Relaxed structures: Ia-3 Gd2O3(110) on Pm-3m TlCl(110)

1 cell of Gd2O3(110) on 4 of TlCl(110), with [1-11] along [1-12]; the film is strained by +0.2% and +0.2% in the plane and −0.1% along its normal. The learned potential PET-MAD placed the film on the substrate, for up to three pairs of terminations. DFT then relaxed up to 6 Å on each side of the interface, with the rest of the substrate held and the rest of the film rigid, and the same atoms of each slab alone.

The interface (28 Cl, 40 Gd, 60 O and 28 Tl atoms), relaxed in r2SCAN+rVV10:
156
Lattice="7.5924 5.3686 0 -7.5924 5.3686 0 0 0 50.4" pbc="T T F"
Cl -1.908 2.689 7.348
Cl 1.888 2.689 7.348
Tl -3.807 5.366 7.279
Tl -0.011 5.367 7.279
Tl 3.785 5.367 7.279
Tl 7.581 5.367 7.279
Cl -1.908 8.058 7.348
Cl 1.888 8.058 7.348
Cl -5.697 5.369 9.907
Cl -1.9 5.369 9.907
Cl 1.896 5.369 9.907
Cl 5.692 5.369 9.907
Tl -3.793 2.684 9.963
Tl 0.003 2.684 9.963
Tl -3.793 8.053 9.963
Tl 0.003 8.053 9.963
Tl 0 0 12.713
Cl -1.898 2.684 12.713
Cl 1.898 2.684 12.713
Tl -3.796 5.369 12.713
Tl 0 5.369 12.713
Tl 3.796 5.369 12.713
Cl -1.898 8.053 12.713
Cl 1.898 8.053 12.713
Tl -3.796 2.684 15.398
Tl 0 2.684 15.398
Tl 3.796 2.684 15.398
Cl -5.694 5.369 15.398
Cl -1.898 5.369 15.398
Cl 1.898 5.369 15.398
Cl 5.694 5.369 15.398
Tl 0 8.053 15.398
Tl 0 0 18.082
Cl -1.898 2.684 18.082
Cl 1.898 2.684 18.082
Tl -3.796 5.369 18.082
Tl 0 5.369 18.082
Tl 3.796 5.369 18.082
Cl -1.898 8.053 18.082
Cl 1.898 8.053 18.082
Tl 0.016 2.546 20.742
Tl -3.781 2.765 20.713
Cl 1.873 5.351 20.741
Cl 5.723 5.403 20.707
Tl 0.007 8.175 20.67
Cl -5.674 5.376 20.787
Cl -1.9 5.366 20.757
Tl -3.823 7.992 20.766
Tl -0.046 5.355 23.236
Cl 1.883 7.864 23.362
Cl -1.894 8.085 23.352
Tl 3.93 5.504 23.477
Cl -1.933 2.844 23.558
Cl 1.965 2.892 23.563
Tl -7.532 5.339 23.946
Tl -3.939 5.127 24.114
O 3.849 6.266 25.94
O -0.14 1.493 26.031
Gd -1.575 7.822 25.991
Gd 1.914 7.583 26.122
O 0.271 9.191 26.072
Gd 1.937 2.226 26.218
Gd -2.16 2.483 26.334
O -4.095 3.767 26.265
O -0.071 6.33 26.269
O -3.563 6.789 26.27
O 1.989 3.848 27.625
Gd 7.384 5.249 27.703
O -2.047 9.089 27.754
O -1.71 4.144 27.875
Gd -3.741 5.217 27.931
Gd 3.812 5.244 27.957
O -5.797 6.307 28.072
Gd 0.248 5.23 28.204
O 2.08 6.738 28.221
O 5.597 6.633 28.265
Gd 2.181 2.544 29.66
O -3.997 3.722 29.712
O 0.113 9.553 29.71
O -3.446 6.624 29.81
Gd -1.879 2.899 29.866
O -0.302 6.62 29.936
Gd -1.873 8.262 29.877
O 0.261 3.716 30.035
O 3.722 4.167 30.024
Gd 1.679 7.928 30.104
O 5.812 6.625 31.438
O 1.77 1.377 31.53
Gd -4.019 5.235 31.523
O 2.082 6.301 31.665
Gd 0.03 5.235 31.758
Gd 0.028 10.606 31.757
O -2.027 4.172 31.853
Gd 4.075 5.239 31.993
O -1.714 9.096 31.984
O 1.834 9.217 32.077
Gd -1.616 2.548 33.415
O -3.696 6.31 33.498
O -0.206 6.76 33.484
O 0.347 3.854 33.582
Gd 1.933 7.578 33.65
Gd 1.931 2.216 33.652
O 3.515 3.851 33.723
O -0.037 0.925 33.807
O 4.071 6.749 33.816
Gd -2.119 7.926 33.889
O 2.025 9.21 35.226
O -2.033 3.724 35.314
Gd -0.222 5.245 35.306
O 5.875 4.177 35.457
Gd -3.766 5.236 35.544
Gd 3.824 5.239 35.545
O 1.771 6.298 35.634
Gd -7.311 5.227 35.782
O -5.501 6.748 35.776
O -1.967 6.632 35.862
Gd 2.176 7.918 37.201
O 3.576 3.727 37.273
O 0.094 4.177 37.283
Gd -1.875 2.888 37.437
O 4.133 6.623 37.368
Gd -1.876 8.265 37.439
O -0.289 1.247 37.508
O -3.84 4.164 37.591
O 0.263 9.081 37.605
Gd 1.672 2.555 37.674
Gd 3.559 5.227 39.049
O -1.804 6.63 38.955
O 1.752 6.728 39.038
O -5.506 6.29 39.21
Gd 0.027 5.236 39.262
Gd 0.028 10.609 39.271
O 5.557 4.194 39.35
O -1.705 3.752 39.534
Gd -3.501 5.257 39.484
O 1.819 3.822 39.609
Gd -1.626 7.977 40.924
O -0.225 1.392 41.005
O 3.902 6.374 40.954
O 0.327 9.211 41.023
Gd 1.907 2.18 41.243
O -0.042 6.329 41.249
Gd 1.916 7.622 41.154
O -4.06 3.874 41.254
O -3.528 6.75 41.321
Gd -2.077 2.624 41.531
O 1.969 3.894 42.622
Gd 7.277 5.301 42.688
O -2.077 9.207 42.652
Gd -3.765 5.276 42.834
O -1.704 4.408 42.939
Gd 3.85 5.312 42.852
Gd 0.391 5.232 43.025
O -5.808 5.953 42.992
O 5.594 6.58 43.224
O 2.017 6.686 43.159

The strained slab of Ia-3 Gd2O3(110) alone (40 Gd and 60 O atoms), relaxed in r2SCAN+rVV10:
100
Lattice="7.5924 5.3686 0 -7.5924 5.3686 0 0 0 30.24" pbc="T T F"
O 3.815 6.259 6.427
O -0.171 1.607 6.472
Gd -1.549 7.844 6.467
O 0.276 9.118 6.535
Gd 1.914 2.18 6.701
O -3.565 6.877 6.681
Gd 1.936 7.542 6.681
O -0.111 6.33 6.786
Gd -2.205 2.445 6.869
O -4.117 3.688 6.857
O 1.977 3.824 8.078
Gd 7.394 5.237 8.085
O -2.023 9.06 8.21
Gd -3.71 5.234 8.336
O -1.712 4.136 8.364
Gd 3.809 5.203 8.398
O -5.797 6.317 8.486
Gd 0.238 5.205 8.689
O 5.585 6.609 8.73
O 2.083 6.703 8.714
Gd 2.184 2.538 10.124
O 0.117 9.574 10.143
O -4.002 3.739 10.168
Gd -1.894 2.9 10.339
O -3.45 6.631 10.267
Gd -1.865 8.26 10.343
O -0.301 6.622 10.405
O 0.259 3.703 10.51
O 3.72 4.156 10.483
Gd 1.681 7.946 10.566
O -1.781 1.259 11.899
O 1.77 1.38 11.991
Gd -4.019 5.238 11.983
O 2.082 6.304 12.126
Gd 0.029 5.238 12.218
Gd 0.028 10.608 12.218
O -2.028 4.175 12.313
O -1.714 9.099 12.445
Gd 4.075 5.242 12.453
O 1.834 9.22 12.537
Gd -1.617 2.551 13.875
O -0.207 6.763 13.945
O 0.347 3.857 14.042
O -3.697 6.313 13.959
Gd 1.931 2.219 14.113
Gd 1.933 7.581 14.11
O 3.515 3.854 14.183
O -0.038 0.928 14.267
O 4.071 6.752 14.277
Gd -2.119 7.929 14.349
O 2.024 9.213 15.686
O -2.033 3.727 15.774
Gd -0.223 5.248 15.767
O 5.875 4.18 15.918
Gd -3.766 5.239 16.005
Gd 3.824 5.242 16.006
O 1.77 6.301 16.095
Gd -7.311 5.23 16.242
O -5.501 6.751 16.237
O -1.967 6.634 16.323
O 3.576 3.73 17.733
O 0.094 4.179 17.743
Gd 2.176 7.921 17.661
O 4.133 6.625 17.828
Gd -1.875 2.891 17.898
Gd -1.876 8.268 17.899
O -0.289 1.25 17.969
Gd 1.671 2.558 18.134
O -3.84 4.167 18.052
O 0.263 9.084 18.065
O -1.805 6.633 19.416
Gd 3.558 5.229 19.509
O 1.751 6.731 19.498
Gd 0.027 5.239 19.722
O -5.507 6.293 19.671
Gd 0.028 10.612 19.731
O 5.557 4.197 19.811
Gd -3.501 5.26 19.944
O -1.705 3.755 19.994
O 1.818 3.825 20.07
O 3.901 6.377 21.414
Gd -1.626 7.979 21.385
O -0.226 1.395 21.466
O 0.326 9.214 21.484
Gd 1.916 7.624 21.615
Gd 1.907 2.183 21.704
O -4.06 3.877 21.714
O -0.043 6.332 21.71
O -3.529 6.753 21.782
Gd -2.077 2.626 21.991
O 1.969 3.897 23.082
Gd 7.277 5.304 23.148
O -2.077 9.209 23.113
Gd -3.766 5.279 23.294
Gd 3.85 5.315 23.312
O -1.705 4.411 23.399
Gd 0.39 5.234 23.485
O -5.808 5.956 23.453
O 2.016 6.689 23.619
O 5.594 6.583 23.684

The interface (28 Cl, 40 Gd, 60 O and 28 Tl atoms), relaxed in r2SCAN+rVV10:
156
Lattice="7.5924 5.3686 0 -7.5924 5.3686 0 0 0 50.4" pbc="T T F"
Tl -3.807 5.366 7.328
Tl -0.011 5.367 7.328
Tl 3.785 5.367 7.328
Tl 7.581 5.367 7.328
Cl -1.908 2.689 7.396
Cl 1.888 2.689 7.396
Cl -1.908 8.058 7.396
Cl 1.888 8.058 7.396
Tl -3.793 2.684 10.011
Tl 0.003 2.684 10.011
Cl -5.697 5.369 9.955
Cl -1.9 5.369 9.955
Cl 1.896 5.369 9.955
Cl 5.692 5.369 9.955
Tl -3.793 8.053 10.011
Tl 0.003 8.053 10.011
Tl 0 0 12.762
Cl -1.898 2.684 12.762
Cl 1.898 2.684 12.762
Tl -3.796 5.369 12.762
Tl 0 5.369 12.762
Tl 3.796 5.369 12.762
Cl -1.898 8.053 12.762
Cl 1.898 8.053 12.762
Tl -3.796 2.684 15.446
Tl 0 2.684 15.446
Tl 3.796 2.684 15.446
Cl -5.694 5.369 15.446
Cl -1.898 5.369 15.446
Cl 1.898 5.369 15.446
Cl 5.694 5.369 15.446
Tl 0 8.053 15.446
Tl 0 0 18.13
Cl -1.898 2.684 18.13
Cl 1.898 2.684 18.13
Tl -3.796 5.369 18.13
Tl 0 5.369 18.13
Tl 3.796 5.369 18.13
Cl -1.898 8.053 18.13
Cl 1.898 8.053 18.13
Tl 3.786 2.827 20.738
Tl 3.803 7.974 20.749
Tl 0.016 2.694 20.821
Cl -5.644 5.42 20.819
Cl -1.923 5.359 20.83
Cl 1.865 5.35 20.81
Cl 5.694 5.378 20.76
Tl -0.007 7.947 20.772
Tl -3.733 5.547 23.362
Cl -1.855 8.025 23.422
Cl 1.898 8.29 23.379
Cl -1.941 2.805 23.535
Cl 1.915 2.561 23.601
Tl 7.461 5.296 23.588
Tl 3.736 5.434 23.847
Tl 0.107 5.134 24.104
O 3.877 4.169 25.904
O -0.123 9.69 25.96
Gd 1.563 8.147 26.05
O 0.084 3.662 26.158
Gd -1.939 8.163 26.189
Gd -1.975 2.809 26.291
O 3.58 7.165 26.289
Gd 2.176 2.8 26.397
O -3.622 6.714 26.457
O -0.05 6.779 26.458
Gd 3.986 5.487 27.752
O -1.625 1.425 27.942
O -2.18 4.296 27.863
O 1.952 9.243 27.916
Gd -0.023 5.114 27.982
Gd -0.022 10.527 28.036
O 1.559 1.413 28.132
O 2.101 4.283 28.17
O -1.993 9.235 28.187
Gd -4.074 5.524 28.273
O 0.059 6.767 29.603
Gd -2.189 2.803 29.725
O 3.6 6.649 29.709
Gd 1.862 2.799 29.936
O -3.674 7.112 29.862
O -0.191 3.863 30.012
Gd 1.868 8.164 29.952
Gd -1.674 8.158 30.169
O 0.137 9.675 30.172
O -3.893 4.185 30.263
Gd 0.222 5.477 31.591
O 1.622 1.286 31.662
O -1.86 1.736 31.672
O 2.179 4.181 31.757
Gd -3.83 5.824 31.829
Gd 3.764 5.815 31.827
O 5.349 4.174 31.898
O -1.691 6.64 31.994
O 1.799 7.092 31.981
Gd 7.31 5.483 32.063
O -3.735 4.183 33.402
Gd 1.62 2.794 33.486
O -0.184 4.305 33.494
O 0.128 9.228 33.629
Gd -1.926 2.796 33.721
Gd -1.925 8.162 33.721
O -3.981 7.1 33.816
O 3.924 6.655 33.948
O -0.12 1.407 34.04
Gd 2.121 8.166 33.956
O 5.432 4.319 35.448
Gd -3.57 5.475 35.378
O 1.942 3.869 35.462
O -1.607 6.782 35.545
Gd -0.023 5.143 35.616
Gd -0.021 10.506 35.613
O 1.561 6.779 35.686
O -1.992 3.853 35.77
O -5.476 4.308 35.78
Gd 3.519 5.485 35.852
O 0.071 1.4 37.189
O -3.987 6.651 37.277
Gd -2.176 8.172 37.27
O 3.921 7.105 37.421
Gd 1.872 2.795 37.508
Gd 1.87 8.167 37.508
O -0.184 9.226 37.598
Gd -1.672 2.786 37.745
O 0.137 4.307 37.74
O 3.671 4.191 37.825
Gd -7.368 5.501 39.115
O 1.619 6.632 39.173
O -1.828 7.07 39.185
O -5.386 4.188 39.276
Gd -3.826 5.813 39.333
Gd 3.788 5.837 39.344
O -2.25 4.194 39.418
O -1.686 1.293 39.507
O 1.795 1.753 39.534
Gd -0.299 5.472 39.548
O 3.916 4.172 40.906
O -0.187 9.601 40.904
Gd 1.644 8.118 40.974
O 0.101 3.842 41.142
Gd -1.981 2.778 41.312
O 3.605 7.08 41.279
Gd -1.91 8.136 41.254
O -3.656 6.65 41.429
Gd 2.109 2.802 41.55
O -0.099 6.739 41.573
Gd 4.114 5.364 42.746
O -1.592 1.243 42.762
O 1.964 9.256 42.823
O -2.143 4.45 42.933
Gd -0.019 5.075 42.897
Gd -0.05 10.487 42.9
O 1.629 1.288 43.046
O 2.068 4.567 43.123
Gd -4.173 5.373 43.09
O -1.903 9.216 43.171

The strained slab of Ia-3 Gd2O3(110) alone (40 Gd and 60 O atoms), relaxed in r2SCAN+rVV10:
100
Lattice="7.5924 5.3686 0 -7.5924 5.3686 0 0 0 30.24" pbc="T T F"
O 3.878 4.15 6.417
O -0.138 9.675 6.486
Gd 1.524 8.207 6.598
O 0.113 3.566 6.661
O 3.593 7.323 6.732
Gd -1.935 2.852 6.823
Gd -1.957 8.243 6.793
Gd 2.192 2.85 6.971
O -3.615 6.732 7.002
O -0.04 6.865 7.078
Gd 3.959 5.557 8.157
O -1.647 1.455 8.434
O -2.162 4.305 8.379
O 1.925 9.246 8.438
Gd -0.012 5.126 8.467
Gd -0.032 10.556 8.543
O 1.566 1.417 8.677
O 2.114 4.307 8.683
O -2.024 9.289 8.721
Gd -4.075 5.534 8.791
O 0.053 6.764 10.129
Gd -2.193 2.808 10.242
O 3.594 6.657 10.202
O -3.668 7.117 10.377
Gd 1.867 2.813 10.462
O -0.186 3.865 10.521
Gd 1.86 8.161 10.469
Gd -1.675 8.166 10.686
O 0.129 9.686 10.678
O -3.896 4.187 10.776
Gd 0.222 5.482 12.105
O 1.622 1.291 12.176
O -1.86 1.741 12.186
O 2.179 4.187 12.271
Gd -3.831 5.829 12.343
Gd 3.763 5.821 12.341
O 5.349 4.18 12.412
O -1.691 6.646 12.508
O 1.798 7.097 12.495
Gd 7.309 5.488 12.577
O -3.735 4.189 13.916
Gd 1.619 2.799 14
O -0.185 4.31 14.008
O 0.127 9.234 14.143
Gd -1.927 2.801 14.235
Gd -1.925 8.168 14.235
O -3.982 7.105 14.33
O 3.924 6.66 14.462
Gd 2.121 8.172 14.47
O -0.121 1.413 14.554
Gd -3.571 5.481 15.892
O 1.941 3.874 15.976
O 5.431 4.324 15.962
Gd -0.024 5.149 16.13
O -1.607 6.787 16.059
Gd -0.022 10.511 16.127
O 1.561 6.784 16.2
O -1.992 3.858 16.284
O -5.476 4.313 16.294
Gd 3.519 5.49 16.366
O 0.07 1.406 17.703
O -3.987 6.657 17.791
Gd -2.177 8.178 17.784
O 3.921 7.11 17.935
Gd 1.872 2.8 18.022
Gd 1.869 8.172 18.022
O -0.184 9.231 18.112
Gd -1.673 2.792 18.259
O 3.671 4.196 18.34
O 0.137 4.312 18.254
Gd -7.368 5.507 19.629
O 1.619 6.637 19.687
O -1.829 7.075 19.699
O -5.386 4.193 19.79
Gd -3.826 5.818 19.847
O -2.25 4.2 19.932
Gd 3.787 5.842 19.858
O -1.686 1.299 20.021
O 1.794 1.759 20.048
Gd -0.299 5.477 20.062
O 3.916 4.177 21.42
O -0.188 9.607 21.418
Gd 1.643 8.124 21.488
O 0.1 3.847 21.656
Gd -1.981 2.784 21.826
O 3.605 7.086 21.793
Gd -1.911 8.141 21.768
O -3.657 6.655 21.943
Gd 2.108 2.807 22.064
O -0.099 6.744 22.087
O -1.593 1.249 23.276
Gd 4.114 5.37 23.26
O 1.963 9.261 23.337
O -2.144 4.456 23.447
Gd -0.019 5.081 23.411
Gd -0.05 10.493 23.414
O 1.629 1.294 23.56
O 2.068 4.573 23.638
Gd -4.173 5.378 23.605
O -1.903 9.222 23.685
